Relaxed structures from a DFT study of these cases:
- an O vacancy near the interface of amorphous SiO2 on amorphous InGaZnO4
- an O vacancy with added 2 H near the interface of amorphous SiO2 on amorphous InGaZnO4

They can include metastable forms and reference structures, such as a clean host or a free molecule. Learned potentials proposed many of the starting structures, and made any amorphous part.

A periodic cell (Ga20H2In20O149Si35Zn20, charge +2), relaxed in r2SCAN:
246
Lattice="11 0 0 0 11 0 0 0 26.3236" pbc="T T T"
O 6.886 4.546 0
Si 9.328 10.106 0.103
O 7.632 9.97 0.18
O 4.714 10.28 0.179
O 6.718 1.897 0.403
O 9.757 0.57 0.49
O 1.562 7.471 0.524
Zn 8.837 2.173 0.604
O 4.648 3.756 0.58
Zn 0.461 5.79 0.551
Ga 6.294 0.161 0.735
O 2.16 2.501 0.748
In 5.42 5.806 0.909
O 2.042 10.398 0.851
O 9.556 6.045 0.982
O 6.617 7.51 1.177
O 10.024 9.059 1.17
In 8.629 7.598 1.86
Ga 0.94 8.761 1.857
Zn 3.047 3.876 1.959
In 1.932 1.015 2.219
O 9.104 3.253 2.189
O 1.118 4.75 2.171
O 6.114 10.811 2.518
Zn 4.688 9.38 2.623
O 4.352 5.411 2.686
Ga 10.765 3.612 2.833
O 2.798 8.457 2.794
O 0.028 7.533 3.095
O 6.057 2.847 3.201
O 0.771 10.226 3.238
O 3.557 10.95 3.315
O 0.507 2.024 3.363
Zn 7.921 2.502 3.468
O 3.19 2.567 3.474
Zn 3.747 7.001 3.717
O 8.201 8.559 3.659
Ga 5.61 4.527 3.774
Zn 0.89 5.957 3.822
O 7.072 5.649 3.884
Zn 7.475 10.314 3.858
In 5.091 1.202 4.02
Ga 2.353 9.794 4.109
O 8.618 0.855 4.253
O 5.203 8.241 4.25
O 10.473 4.57 4.465
In 10.716 0.595 4.69
Zn 6.895 7.419 4.83
In 9.998 8.262 4.77
O 2.484 6.173 4.945
Ga 2.614 2.229 5.193
In 8.52 4.963 5.28
O 6.258 10.895 5.327
O 1.784 0.599 5.493
O 4.846 4.619 5.466
O 7.423 3.208 5.57
O 2.755 9.048 5.698
O 8.639 6.956 5.846
O 4.302 1.853 5.932
Zn 5.103 9.312 5.947
O 10.217 9.948 5.907
O 0.208 7.071 6.065
Zn 10.971 3.72 6.234
In 8.042 1.231 6.338
O 10.222 1.929 6.275
Ga 3.24 5.032 6.319
O 1.967 3.577 6.362
Ga 1.939 7.544 6.401
Ga 5.794 3.575 6.699
O 6.286 8.009 7.005
O 9.549 4.775 7.276
In 2.207 10.59 7.308
Ga 9.965 6.662 7.425
O 2.95 6.428 7.486
Ga 4.746 0.965 7.628
O 6.28 1.955 7.559
O 4.33 10.146 7.593
O 6.667 4.915 7.769
Zn 10.499 9.611 7.839
O 4.121 4.015 7.922
Ga 7.565 8.96 7.95
O 7.878 10.784 7.93
O 1.466 8.717 7.996
Zn 10.589 1.733 8.228
O 9.239 8.203 8.245
O 3.052 1.346 8.417
O 8.73 2.227 8.428
Zn 5.732 6.657 8.371
O 0.531 0.107 8.542
Ga 2.548 3.119 8.479
Ga 8.098 3.979 8.576
O 0.294 6.273 8.796
O 0.729 3.285 8.927
Ga 7.274 1.186 9.254
In 2.109 7.223 9.335
O 5.439 0.554 9.597
Ga 10.788 4.745 9.644
O 4.241 7.527 9.562
Zn 5.204 4.054 9.655
O 6.836 8.789 9.681
In 4.834 9.519 9.738
O 6.851 3.098 9.886
O 8.938 4.988 9.905
O 3.355 3.272 10.313
Zn 1.111 10.17 10.29
O 6.046 5.851 10.432
O 10.226 10.155 10.723
In 3.821 1.289 10.829
O 3.064 10.311 10.761
O 8.016 0.611 10.945
H 3.146 5.904 10.861
H 0.953 2.017 10.997
In 8.361 9.312 10.99
O 1.42 8.214 11.124
Ga 7.802 5.759 11.189
O 0.564 5.048 11.307
O 9.684 2.66 11.408
Ga 4.654 6.717 11.357
Ga 9.981 0.822 11.536
Zn 2.458 4.449 11.519
O 0.979 1.249 11.591
O 8.785 7.233 11.689
In 7.603 2.626 11.827
O 5.519 2.142 12.062
O 4.752 8.471 12.057
In 0.21 6.95 12.348
Zn 10.593 3.894 12.609
O 7.415 4.605 12.579
In 2.715 9.046 12.752
O 7.512 9.414 12.919
O 3.437 1.105 12.994
O 4.479 5.732 13.056
O 9.769 0.06 13.279
O 2.313 4.29 13.408
O 2.153 6.984 13.429
Si 4.977 1.47 13.467
O 10.2 5.557 13.604
Zn 8.461 7.81 13.617
O 10.364 8.434 13.575
Ga 5.703 9.124 13.59
O 5.78 0.069 13.682
O 1.246 10.327 13.708
Zn 7.766 0.168 13.785
In 1.617 1.546 13.906
O 8.117 2.076 13.949
Si 3.012 5.673 13.914
O 10.804 2.61 14.043
In 5.88 4.344 13.997
Si 10.691 9.943 14.04
O 6.54 7.667 14.455
O 3.984 9.189 14.529
O 5.128 2.572 14.598
Si 9.396 2.523 14.882
Si 9.744 5.456 15.16
O 9.056 4.02 15.405
O 8.632 6.657 15.398
O 3.42 5.667 15.475
O 10.231 10.044 15.598
O 6.379 5.267 15.676
Si 6.981 6.723 15.711
O 2.125 1.893 15.809
O 9.639 1.545 16.134
O 0.008 5.655 16.116
Si 3.973 9.637 16.121
O 5.287 10.557 16.285
O 7.797 10.769 16.416
O 2.648 10.437 16.547
Si 9.404 0.013 16.603
O 4.343 3.703 16.98
Si 3.564 5.098 17.005
Si 2.397 0.974 17.084
O 6.65 7.418 17.117
O 4.183 8.385 17.097
Si 6.424 0.161 17.244
O 6.222 1.759 17.365
O 2.063 4.928 17.6
Si 0.545 5.483 17.63
Si 4.881 2.514 17.916
Si 5.229 7.465 17.922
O 3.695 1.412 17.968
O 4.453 6.054 17.973
O 1.147 1.002 18.1
O 9.851 10.764 18.117
O 0.527 6.968 18.273
O 10.559 4.507 18.467
O 6.405 10.504 18.721
Si 10.849 0.715 18.993
O 9.991 2.055 19.283
O 5.275 3.102 19.375
O 5.675 8.058 19.364
O 2.554 8.053 19.618
Si 1.093 7.353 19.728
Si 10.303 3.559 19.759
Si 5.803 9.596 19.919
O 4.27 9.95 20.32
O 0.274 0.009 20.367
O 3.086 4.046 20.426
O 0.101 8.386 20.476
O 1.242 6.001 20.59
O 0.631 3.472 20.667
Si 4.667 3.867 20.65
O 9.098 4.131 20.703
O 5.251 5.37 20.854
Si 3.275 8.801 20.872
Si 1.725 4.555 21.1
Si 0.553 9.722 21.29
O 6.657 9.776 21.269
O 2.114 9.555 21.705
O 4.016 7.654 21.764
O 4.939 3.019 21.999
Si 4.99 6.399 22.075
Si 8.805 3.966 22.287
O 7.518 3.034 22.532
O 6.45 6.957 22.453
O 1.888 4.677 22.699
O 10.747 9.874 22.658
Si 6.682 10.372 22.796
O 6.017 0.844 22.87
O 8.87 8.047 22.872
Si 6.077 2.442 22.984
O 10.143 3.412 23.007
O 8.525 5.406 23.054
O 8.258 10.604 23.134
Si 7.832 6.881 23.241
O 4.348 5.537 23.321
Si 9.394 9.5 23.408
Si 2.902 5.03 23.892
O 5.995 9.393 23.866
O 5.753 2.902 24.513
Si 10.562 3.417 24.575
O 2.349 6.321 24.728
O 0.726 2.327 24.841
O 2.958 3.673 24.8
O 7.562 6.928 24.856
O 9.716 9.473 24.988
O 2.831 9.074 25.104
O 2.977 0.894 25.183
O 10.903 4.909 25.172
O 9.123 3.16 25.325
Si 2.235 2.351 25.447
In 8.712 5.262 25.618
In 6.174 8.452 25.635
Si 2.754 7.549 25.703
Si 3.127 10.447 25.945
Si 5.944 3.214 26.083
O 4.312 7.26 26.172

A periodic cell (Ga20H2In20O149Si35Zn20, charge +2), relaxed in r2SCAN:
246
Lattice="11 0 0 0 11 0 0 0 26.3236" pbc="T T T"
O 6.889 4.553 0.022
Si 9.32 10.105 0.111
O 7.625 9.983 0.197
O 4.705 10.295 0.194
O 6.722 1.909 0.421
O 9.763 0.571 0.481
Zn 0.473 5.808 0.541
O 1.564 7.49 0.536
Zn 8.851 2.175 0.59
O 4.647 3.77 0.588
Ga 6.285 0.173 0.741
O 2.151 2.522 0.751
In 5.418 5.818 0.918
O 2.041 10.417 0.86
O 9.574 6.052 0.998
O 6.649 7.496 1.173
O 10.018 9.066 1.183
In 8.647 7.591 1.903
Ga 0.925 8.783 1.874
Zn 3.047 3.893 1.962
In 1.922 1.037 2.222
O 9.114 3.286 2.158
O 1.126 4.788 2.18
O 6.088 10.84 2.525
Zn 4.635 9.423 2.629
O 4.341 5.446 2.695
Ga 10.757 3.665 2.834
O 2.736 8.487 2.828
O 10.987 7.562 3.125
O 6.046 2.892 3.207
O 0.736 10.269 3.234
O 0.51 2.079 3.364
Zn 7.906 2.551 3.414
O 3.532 10.962 3.357
O 3.193 2.568 3.46
Zn 3.707 7.03 3.729
O 8.177 8.575 3.681
Ga 5.609 4.573 3.785
Zn 0.889 5.997 3.819
Zn 7.47 10.34 3.845
O 7.076 5.692 3.898
In 5.082 1.234 4.017
Ga 2.296 9.832 4.148
O 8.586 0.915 4.212
O 5.154 8.286 4.245
O 10.443 4.631 4.463
In 10.679 0.652 4.659
Zn 6.856 7.454 4.842
In 9.976 8.287 4.811
O 2.449 6.222 4.973
Ga 2.59 2.233 5.177
In 8.499 5.006 5.324
O 6.266 10.927 5.325
O 1.747 0.606 5.481
O 4.846 4.673 5.467
O 7.385 3.255 5.602
O 2.641 9.071 5.748
O 4.285 1.882 5.926
O 8.624 6.999 5.899
Zn 5.061 9.361 5.925
O 10.11 10.027 5.872
O 10.192 1.986 6.249
Zn 10.963 3.773 6.222
O 0.186 7.181 6.172
In 8.005 1.27 6.302
O 1.941 3.598 6.296
Ga 3.211 5.03 6.287
Ga 1.922 7.568 6.518
Ga 5.751 3.581 6.711
O 6.216 7.979 6.935
O 9.537 4.82 7.31
In 2.111 10.593 7.32
O 2.888 6.361 7.522
Ga 9.945 6.732 7.498
Ga 4.67 0.983 7.642
O 6.249 1.924 7.563
O 4.292 10.166 7.558
O 6.647 4.902 7.823
Zn 10.01 9.971 7.825
O 4.124 4.005 7.868
Ga 7.457 8.923 7.904
O 7.946 10.737 7.889
Zn 10.599 1.832 8.209
O 1.64 8.739 8.241
O 9.155 8.248 8.311
O 2.96 1.351 8.386
O 8.697 2.199 8.395
Zn 5.702 6.638 8.371
O 0.404 0.116 8.499
Ga 2.575 3.144 8.502
Ga 8.107 3.963 8.574
O 0.747 3.353 8.866
O 0.247 6.333 8.883
Ga 7.185 1.192 9.222
In 2.174 7.066 9.429
O 4.284 7.488 9.541
O 5.344 0.565 9.588
O 6.734 8.783 9.62
Zn 5.235 4.057 9.676
Ga 10.802 4.761 9.665
In 4.725 9.525 9.714
O 6.866 3.059 9.91
O 8.955 4.863 9.972
Zn 1.032 9.772 10.014
O 3.478 3.321 10.265
O 6.053 5.804 10.486
O 10.178 10.024 10.637
O 2.949 10.297 10.741
O 7.904 0.53 10.893
In 3.682 1.286 10.9
H 3.136 5.87 10.93
In 8.322 9.067 10.907
Ga 7.786 5.642 11.23
O 1.435 8.123 11.175
H 0.79 2.081 11.286
O 0.582 4.962 11.341
Ga 9.724 0.6 11.436
O 9.808 2.423 11.363
Ga 4.625 6.667 11.371
Zn 2.355 4.061 11.641
O 8.762 7.116 11.695
O 1.625 2.04 11.78
In 7.594 2.524 11.839
O 4.73 8.447 12.04
O 5.501 2.048 12.092
In 0.33 6.84 12.448
Zn 10.577 3.783 12.593
O 7.449 4.473 12.613
In 2.728 9.11 12.739
O 7.535 9.315 12.848
O 3.517 0.852 13.11
O 4.536 5.691 13.088
O 9.744 10.962 13.212
Si 5.03 1.339 13.504
O 2.377 4.262 13.524
O 2.224 6.969 13.478
O 10.207 5.467 13.605
Zn 8.498 7.75 13.61
O 10.408 8.373 13.566
Ga 5.723 9.047 13.564
O 1.234 10.355 13.669
O 5.885 10.973 13.731
Zn 7.817 0.043 13.85
O 8.146 1.991 13.937
In 1.718 1.608 13.957
In 5.879 4.247 14.024
Si 3.083 5.66 13.953
Si 10.707 9.9 14.006
O 10.805 2.546 14.051
O 6.57 7.626 14.46
O 4.013 9.145 14.532
O 5.151 2.464 14.625
Si 9.403 2.47 14.887
Si 9.752 5.388 15.165
O 9.048 3.962 15.414
O 8.654 6.603 15.392
O 3.49 5.68 15.517
O 10.222 10.02 15.557
O 6.407 5.212 15.671
Si 7.001 6.67 15.708
O 2.119 1.9 15.883
O 0.023 5.596 16.112
Si 4.001 9.605 16.117
O 9.647 1.508 16.151
O 5.298 10.546 16.299
O 7.811 10.733 16.407
O 2.675 10.415 16.532
Si 9.42 10.972 16.599
O 4.366 3.678 17
Si 3.598 5.083 17.032
Si 2.425 0.936 17.117
O 6.677 7.365 17.117
O 4.221 8.363 17.108
Si 6.442 0.139 17.249
O 6.252 1.739 17.38
O 2.089 4.916 17.609
Si 0.563 5.451 17.628
Si 4.907 2.488 17.934
Si 5.263 7.438 17.931
O 3.729 1.377 17.989
O 4.483 6.03 18.012
O 9.878 10.715 18.107
O 1.19 0.923 18.151
O 0.524 6.942 18.262
O 10.583 4.472 18.466
O 6.439 10.482 18.725
Si 10.86 0.668 19.002
O 10.014 2.021 19.267
O 5.293 3.077 19.395
O 5.717 8.038 19.369
O 2.551 8.038 19.598
Si 1.095 7.33 19.716
Si 10.32 3.524 19.756
Si 5.822 9.578 19.919
O 4.28 9.926 20.292
O 3.097 4.021 20.44
O 0.233 10.976 20.396
O 0.106 8.354 20.482
O 1.253 5.974 20.57
O 0.641 3.446 20.676
Si 4.678 3.846 20.665
O 9.104 4.09 20.689
Si 3.279 8.785 20.849
O 5.263 5.348 20.865
Si 1.732 4.536 21.103
Si 0.555 9.688 21.301
O 6.656 9.775 21.279
O 4.016 7.638 21.743
O 2.124 9.543 21.687
O 4.944 3.004 22.018
Si 4.993 6.392 22.072
Si 8.809 3.955 22.275
O 7.525 3.022 22.537
O 6.447 6.962 22.452
O 1.888 4.688 22.702
O 10.775 9.825 22.688
Si 6.7 10.368 22.805
O 6.031 0.837 22.9
O 8.869 8.038 22.87
Si 6.087 2.436 23.001
O 10.15 3.417 23.002
O 8.523 5.401 23.018
O 8.281 10.598 23.122
Si 7.832 6.868 23.23
O 4.348 5.543 23.326
Si 9.401 9.482 23.415
Si 2.902 5.043 23.896
O 6.022 9.389 23.881
O 5.764 2.908 24.527
Si 10.562 3.432 24.571
O 2.356 6.332 24.741
O 0.724 2.341 24.843
O 2.958 3.686 24.805
O 7.567 6.908 24.847
O 9.695 9.453 25.001
O 2.827 9.089 25.112
O 2.975 0.909 25.189
O 10.9 4.923 25.17
O 9.121 3.174 25.319
Si 2.232 2.367 25.451
In 8.714 5.27 25.643
In 6.201 8.446 25.645
Si 2.757 7.566 25.715
Si 3.123 10.463 25.953
Si 5.947 3.225 26.098
O 4.314 7.281 26.189

A periodic cell (Ga20H2In20O149Si35Zn20, charge +4), relaxed in r2SCAN:
246
Lattice="11 0 0 0 11 0 0 0 26.3236" pbc="T T T"
Si 9.361 10.074 0.11
O 4.773 10.26 0.104
O 7.668 9.974 0.23
Zn 8.943 2.097 0.441
O 9.872 0.515 0.499
O 6.794 1.888 0.505
Zn 0.502 5.796 0.513
O 1.601 7.468 0.516
O 4.711 3.715 0.644
O 2.185 2.499 0.747
Ga 6.301 0.14 0.757
O 2.109 10.38 0.833
In 5.435 5.785 0.927
O 9.6 6.015 0.974
O 6.644 7.474 1.144
O 10.056 9.013 1.154
In 8.64 7.57 1.808
Ga 0.937 8.744 1.845
O 9.156 3.262 1.99
Zn 3.048 3.861 1.972
In 1.881 0.996 2.168
O 1.13 4.758 2.161
O 6.011 10.824 2.532
O 4.306 5.425 2.704
Zn 4.581 9.419 2.67
Ga 10.742 3.644 2.772
O 2.71 8.478 2.857
Zn 7.843 2.477 3.046
O 10.994 7.527 3.089
O 0.691 10.251 3.171
O 6.036 2.859 3.322
O 0.51 2.074 3.351
O 3.466 10.969 3.362
O 3.19 2.578 3.506
O 8.135 8.571 3.573
Zn 3.675 7.009 3.723
Ga 5.532 4.536 3.83
O 7.003 5.653 3.832
Zn 0.846 5.951 3.772
Zn 7.43 10.332 3.814
O 8.471 0.978 4.095
In 4.998 1.227 4.073
Ga 2.224 9.854 4.15
O 5.114 8.276 4.286
O 10.356 4.6 4.395
In 10.551 0.643 4.549
Zn 6.834 7.457 4.699
In 9.919 8.251 4.711
O 2.374 6.197 4.979
Ga 2.451 2.165 5.148
In 8.41 4.976 5.237
O 6.239 10.933 5.327
O 1.588 0.537 5.444
O 4.788 4.649 5.516
O 2.659 9.089 5.744
O 9.891 10.026 5.702
O 8.548 6.995 5.809
O 7.256 3.348 5.879
O 4.08 1.708 5.99
Zn 5.044 9.395 5.978
O 0.151 7.257 6.147
In 7.856 1.304 6.214
O 10.049 1.922 6.193
O 1.781 3.564 6.232
Zn 10.812 3.709 6.154
Ga 3.105 4.947 6.244
Ga 1.923 7.551 6.43
Ga 5.637 3.645 6.908
O 6.084 8.022 7.029
O 9.438 4.845 7.216
In 2 10.547 7.279
O 3.129 6.478 7.426
Ga 9.877 6.727 7.411
Zn 9.821 9.969 7.613
Ga 4.492 0.988 7.748
O 6.093 1.877 7.655
O 4.244 10.139 7.714
O 3.888 3.965 7.801
Zn 5.126 6.572 7.927
O 7.844 10.719 7.881
O 6.434 5.039 7.985
Ga 7.356 8.858 8.034
Zn 10.463 1.743 8.162
O 1.608 8.684 8.208
O 8.614 2.291 8.343
O 9.103 8.225 8.282
O 2.697 1.288 8.414
Ga 2.404 3.118 8.446
O 0.234 10.994 8.404
Ga 7.996 4.067 8.48
O 0.342 6.193 8.678
O 0.6 3.259 8.827
Ga 7.227 1.241 9.143
In 2.128 7.03 9.35
Ga 10.762 4.722 9.576
O 4.944 0.795 9.799
O 8.952 5.02 9.782
O 4.188 7.153 9.807
O 6.697 8.884 9.788
In 4.719 9.614 9.824
O 6.828 3.135 9.894
H 6.301 5.62 9.912
Zn 0.82 9.587 9.897
O 3.133 3.209 10.322
Zn 5.037 2.992 10.404
In 2.945 1.068 10.742
O 2.784 10.023 10.723
O 7.691 0.556 10.802
O 6.419 5.93 10.837
O 10.313 10.23 10.902
In 8.342 9.516 10.979
O 1.362 7.97 11.102
O 0.415 4.965 11.308
Ga 8.234 5.72 11.337
O 9.707 2.434 11.37
Ga 4.956 6.873 11.46
Ga 10.504 0.863 11.738
In 7.679 2.549 11.744
Zn 1.843 3.719 11.668
O 9.023 7.313 11.743
O 1.21 1.689 11.86
O 4.807 8.616 12.017
O 5.647 2.524 12.267
In 0.195 6.887 12.412
Zn 10.178 3.895 12.626
O 8.207 4.412 12.571
In 2.661 9.013 12.721
O 3.519 1.066 12.852
O 4.509 5.758 12.977
O 7.651 9.442 12.98
O 9.886 0.134 13.411
Si 5.001 1.492 13.356
O 2.416 4.133 13.45
O 2.224 6.882 13.371
O 5.95 0.165 13.452
H 5.296 5.476 13.539
Ga 5.771 9.265 13.529
Zn 8.607 7.897 13.65
O 10.511 8.462 13.71
O 1.349 10.377 13.74
Zn 7.91 0.193 13.835
O 10.383 5.533 13.769
Si 3.025 5.563 13.886
In 1.802 1.744 13.984
O 10.784 2.684 14.11
Si 10.822 9.981 14.147
O 6.441 7.686 14.317
O 8.085 2.079 14.413
O 4.05 9.341 14.435
O 4.896 2.234 14.762
O 6.296 5.168 14.9
Si 9.538 2.551 15.111
Si 9.755 5.486 15.24
O 8.536 6.606 15.273
In 6.509 3.235 15.391
O 3.467 5.618 15.439
Si 6.862 6.585 15.41
O 9.046 4.045 15.616
O 10.381 10.096 15.709
O 2.048 1.98 15.94
Si 4.081 9.723 16.034
O 5.443 10.606 16.21
O 10.938 5.761 16.256
O 9.849 1.595 16.359
O 2.786 10.526 16.524
O 7.944 10.863 16.462
Si 9.563 0.038 16.731
O 6.513 6.964 16.922
O 4.298 8.421 16.933
O 4.582 3.811 17.007
Si 3.551 5.104 16.986
Si 2.437 1.002 17.141
Si 6.533 0.215 17.211
O 6.306 1.893 17.245
O 2.062 4.782 17.516
Si 0.583 5.456 17.699
Si 5.224 7.436 17.81
O 3.772 1.482 17.971
Si 4.934 2.566 17.999
O 4.277 6.138 17.996
O 1.264 0.913 18.23
O 9.945 10.713 18.241
O 0.696 6.926 18.343
O 10.595 4.481 18.516
O 6.439 10.686 18.715
Si 10.944 0.672 19.12
O 5.843 8.143 19.129
O 10.077 2.018 19.341
O 5.409 3.072 19.436
O 2.688 8.075 19.633
Si 10.358 3.531 19.812
Si 1.256 7.333 19.791
Si 5.907 9.624 19.846
O 4.384 9.95 20.271
O 3.167 3.911 20.421
O 0.344 10.988 20.503
O 1.456 5.972 20.623
O 0.26 8.35 20.551
O 0.701 3.467 20.687
Si 4.742 3.825 20.72
O 9.13 4.099 20.716
O 5.27 5.349 20.859
Si 3.405 8.821 20.888
Si 1.838 4.496 21.122
O 6.773 9.74 21.189
Si 0.69 9.685 21.384
O 2.268 9.575 21.742
O 4.168 7.678 21.754
O 5.022 2.995 22.064
Si 5.08 6.389 22.092
Si 8.869 3.943 22.309
O 6.563 6.902 22.412
O 7.59 3.009 22.58
O 2.01 4.6 22.715
Si 6.815 10.331 22.731
O 6.124 0.792 22.826
O 10.911 9.779 22.769
O 8.967 8.008 22.85
Si 6.166 2.381 23.029
O 10.244 3.405 22.963
O 8.398 10.578 23.02
O 8.605 5.376 23.083
Si 7.919 6.86 23.244
O 4.43 5.55 23.346
Si 9.484 9.453 23.401
O 6.164 9.335 23.807
Si 2.987 5.024 23.915
Si 10.64 3.422 24.534
O 5.826 2.779 24.573
O 2.391 6.319 24.709
O 0.8 2.335 24.819
O 3.05 3.685 24.847
O 7.625 6.918 24.851
O 9.691 9.432 24.994
O 2.87 9.065 25.076
O 3.032 0.898 25.175
O 9.173 3.148 25.23
O 10.953 4.903 25.157
Si 2.298 2.354 25.445
In 8.75 5.231 25.613
In 6.213 8.438 25.615
Si 2.791 7.547 25.691
Si 3.175 10.44 25.913
Si 6.001 3.181 26.129
O 4.342 7.248 26.171
O 6.917 4.532 26.315

A periodic cell (Ga20H2In20O149Si35Zn20, charge +4), relaxed in r2SCAN:
246
Lattice="11 0 0 0 11 0 0 0 26.3236" pbc="T T T"
Si 9.355 10.11 0.114
O 7.69 10.049 0.24
O 4.636 10.23 0.27
O 6.707 1.858 0.382
Zn 8.735 2.144 0.548
Zn 0.513 5.695 0.466
O 1.634 7.367 0.538
O 9.902 0.572 0.614
O 4.616 3.68 0.608
Ga 6.228 0.134 0.728
O 1.978 2.385 0.707
O 1.886 10.282 0.759
In 5.431 5.756 0.927
O 9.611 5.952 0.946
O 6.709 7.433 1.119
O 10.073 9.028 1.103
In 0.81 0.853 1.616
In 8.717 7.538 1.793
Ga 0.966 8.67 1.822
Zn 2.923 3.647 1.947
O 9.057 3.237 2.1
O 1.067 4.718 2.165
O 6.058 10.864 2.518
Zn 4.531 9.562 2.63
O 4.292 5.523 2.66
Ga 10.653 3.679 2.838
O 2.68 8.6 2.812
O 10.933 7.524 3.049
O 5.992 2.893 3.168
O 0.57 10.286 3.174
O 0.443 2.066 3.282
O 3.512 0.097 3.413
Zn 7.837 2.593 3.389
O 8.164 8.569 3.536
Zn 3.661 7.112 3.614
O 3.352 3.017 3.732
Ga 5.37 4.505 3.79
Zn 0.775 5.944 3.754
Zn 7.465 10.337 3.755
O 6.927 5.568 3.931
In 5.053 1.275 4.022
O 8.548 0.932 4.138
Ga 2.196 10.044 4.054
O 5.111 8.328 4.248
O 10.329 4.569 4.492
Zn 6.817 7.425 4.538
In 10.604 0.728 4.698
In 9.921 8.283 4.726
O 2.342 6.31 4.865
Ga 2.584 2.276 5.181
O 6.26 10.932 5.297
In 8.306 4.985 5.432
O 1.642 0.735 5.5
O 7.251 3.144 5.592
O 4.745 4.705 5.551
O 2.487 9.2 5.654
O 8.521 7.041 5.814
O 10.008 10.031 5.779
Zn 5.086 9.384 5.939
O 4.269 1.919 6.045
Ga 3.031 5.082 6.059
O 0.162 7.219 6.106
In 7.856 1.166 6.22
Zn 10.809 3.714 6.284
O 9.966 1.928 6.397
O 1.887 3.622 6.426
Ga 1.907 7.646 6.416
Ga 5.644 3.445 6.659
O 6.046 8.034 7.129
O 9.483 4.855 7.269
In 2.007 10.601 7.28
O 3.118 6.448 7.362
Ga 9.925 6.705 7.397
O 6.505 4.913 7.624
O 4.202 10.14 7.582
O 6.2 1.841 7.666
Zn 9.945 9.909 7.692
Ga 4.571 0.958 7.767
Zn 5.189 6.441 7.845
O 7.876 10.645 7.88
O 4.048 3.879 8.016
Ga 7.434 8.765 8.037
O 1.621 8.693 8.156
O 9.176 8.191 8.284
O 2.812 1.314 8.445
Zn 10.295 1.753 8.394
O 0.274 0.054 8.451
Ga 2.368 3.103 8.476
O 0.342 6.189 8.698
O 8.451 2.329 8.798
H 4.556 3.954 8.84
Ga 7.665 4.053 8.792
O 0.568 3.256 8.888
Ga 7.109 0.92 9.148
In 2.118 7.052 9.333
Ga 10.659 4.739 9.567
O 5.173 0.537 9.666
In 4.703 9.436 9.737
O 4.198 7.193 9.752
O 6.817 8.822 9.824
O 8.855 4.997 9.897
Zn 0.931 9.7 9.979
O 6.424 3.579 10.14
O 3.176 3.226 10.402
H 6.762 7.397 10.362
O 2.853 10.092 10.68
O 7.699 0.479 10.839
In 3.214 1.111 10.79
O 6.57 6.511 10.841
O 10.344 10.282 10.897
O 1.415 8.016 11.091
In 8.435 9.486 11.127
Zn 4.889 3.78 11.302
O 0.35 4.955 11.293
O 9.751 2.438 11.439
In 7.704 2.506 11.47
Ga 8.158 5.763 11.459
Ga 4.875 6.839 11.504
Zn 1.664 3.594 11.587
Ga 10.577 0.861 11.845
O 1.302 1.613 11.845
O 9.126 7.298 11.774
O 4.769 8.604 12.026
In 0.281 6.854 12.401
O 5.825 2.479 12.464
O 4.394 5.376 12.493
O 7.968 4.368 12.645
Zn 10.131 3.89 12.681
In 2.71 8.989 12.763
O 3.636 1.1 12.917
O 7.719 9.375 13.105
O 2.322 6.766 13.262
O 9.938 0.063 13.445
O 2.385 3.983 13.361
O 5.985 0.034 13.51
Si 5.116 1.397 13.516
Ga 5.799 9.133 13.576
Si 3.126 5.396 13.684
O 10.307 5.538 13.721
Zn 8.739 7.86 13.703
O 10.647 8.42 13.727
O 1.426 10.365 13.737
Zn 7.929 0.118 14.043
In 1.89 1.833 14.003
O 10.858 2.664 14.094
O 6.4 7.445 14.139
Si 10.915 9.947 14.179
O 8.228 2.038 14.287
In 6.731 3.546 14.477
O 4.085 9.211 14.497
O 5.186 2.228 14.865
Si 9.602 2.515 15.093
O 3.614 5.47 15.218
Si 9.762 5.493 15.238
O 8.563 6.642 15.285
O 9.108 4.026 15.542
O 6.386 5.156 15.539
Si 6.876 6.653 15.472
O 10.446 10.043 15.733
O 2.119 2.057 15.957
Si 4.074 9.701 16.078
O 10.957 5.805 16.213
O 5.478 10.51 16.222
O 9.899 1.549 16.328
O 2.783 10.586 16.406
O 7.975 10.817 16.4
Si 9.589 10.998 16.72
Si 3.664 5.045 16.816
O 6.545 7.464 16.812
O 4.466 3.671 16.972
Si 2.484 1.028 17.129
O 4.144 8.496 17.127
Si 6.56 0.146 17.236
O 6.344 1.744 17.389
O 2.141 4.932 17.367
Si 0.653 5.498 17.637
O 4.483 6.077 17.764
Si 5.232 7.496 17.79
Si 4.989 2.504 17.938
O 3.806 1.403 18.003
O 1.265 0.903 18.17
O 9.944 10.706 18.244
O 0.683 6.947 18.337
O 10.715 4.473 18.467
O 6.541 10.465 18.695
Si 10.961 0.687 19.079
O 5.798 8.009 19.224
O 10.093 2.034 19.286
O 5.378 3.115 19.384
O 2.687 7.972 19.691
Si 10.398 3.54 19.758
Si 1.204 7.332 19.801
Si 5.918 9.52 19.863
O 4.392 9.886 20.27
O 3.149 4.089 20.358
O 0.384 0.045 20.48
O 0.235 8.414 20.505
Si 4.718 3.868 20.642
O 0.707 3.44 20.688
O 9.156 4.112 20.657
O 1.271 5.988 20.685
O 5.328 5.354 20.893
Si 3.405 8.774 20.904
Si 1.797 4.529 21.105
O 6.736 9.668 21.246
Si 0.699 9.728 21.345
O 2.265 9.565 21.731
O 4.145 7.653 21.83
O 4.918 2.99 21.988
Si 5.08 6.369 22.127
Si 8.829 3.95 22.234
O 7.494 3.092 22.506
O 6.536 6.932 22.514
O 1.993 4.575 22.702
O 10.902 9.837 22.726
Si 6.783 10.356 22.737
O 6.095 0.82 22.768
Si 6.084 2.415 22.942
O 10.139 3.326 22.949
O 8.968 8.058 22.891
O 8.635 5.396 23.021
O 8.37 10.626 22.996
Si 7.952 6.867 23.239
O 4.424 5.496 23.367
Si 9.483 9.531 23.37
Si 2.974 4.958 23.902
O 6.152 9.444 23.912
O 5.728 2.808 24.493
Si 10.564 3.323 24.506
O 2.385 6.233 24.74
O 0.723 2.218 24.753
O 2.976 3.601 24.828
O 7.699 6.901 24.86
O 9.731 9.619 24.967
O 10.912 4.798 25.131
O 2.859 8.997 25.095
O 2.965 0.823 25.19
O 9.127 3.052 25.27
Si 2.215 2.281 25.402
In 8.723 5.166 25.6
In 6.255 8.366 25.6
Si 2.809 7.472 25.692
Si 3.084 10.376 25.946
Si 5.894 3.166 26.056
O 4.378 7.21 26.137
O 6.85 4.494 26.267
